Relaxed point defects in CaPtAl (Pnma)

Each is one defect in a periodic cell, named by the atoms that it adds and removes. Nearby atoms may have rearranged, and its site needn't be the most stable one. Unless it was free, the lattice is the bulk crystal's, which may come from another functional.

One Al vacancy (Al15Ca16Pt16), relaxed in r2SCAN:
47
Lattice="-7.1425 0 7.8145 7.1425 -8.5551 0 14.285 -17.1101 15.629" pbc="T T T"
Al 6.128 -9.68 3.38
Al 0.991 -3.215 4.428
Pt 5.57 -7.486 4.706
Pt -1.53 -3.215 4.866
Ca 3.419 -5.377 5.259
Ca -3.724 -1.039 5.259
Ca 7.041 -9.458 6.343
Ca -0.156 -5.356 6.456
Pt 9.203 -11.755 6.847
Pt 2.045 -7.486 6.913
Al 4.59 -7.486 7.284
Al -2.558 -3.186 7.291
Al 9.702 -13.888 8.283
Al 2.56 -9.638 8.283
Pt 5.089 -9.602 8.714
Pt -2.044 -5.321 8.746
Ca 7.293 -11.715 9.134
Ca 0.206 -7.486 9.375
Ca 10.814 -16.041 10.329
Ca 3.749 -11.72 10.374
Pt 8.662 -13.739 10.671
Pt 1.52 -9.788 10.671
Al 13.24 -18.172 11.24
Al 6.128 -13.846 11.194
Al 8.134 -11.757 12.243
Pt 12.732 -16.041 12.65
Pt 5.613 -11.757 12.681
Ca 10.483 -13.977 13.113
Ca 3.34 -9.549 13.113
Ca 7.041 -14.069 14.157
Ca 14.129 -18.17 14.27
Pt 16.345 -20.326 14.662
Pt 9.35 -16.041 15.076
Al 11.864 -16.041 15.125
Al 4.584 -11.785 15.106
Al 16.846 -22.36 16.192
Al 9.703 -18.277 16.192
Pt 5.089 -13.924 16.529
Pt 12.241 -18.206 16.56
Ca 14.436 -20.366 16.949
Ca 7.266 -16.041 17.076
Ca 17.996 -24.596 18.115
Ca 10.892 -20.362 18.188
Pt 15.786 -22.436 18.639
Pt 8.644 -18.2 18.639
Al 13.24 -22.464 19.055
Al 8.144 -16.041 20.059
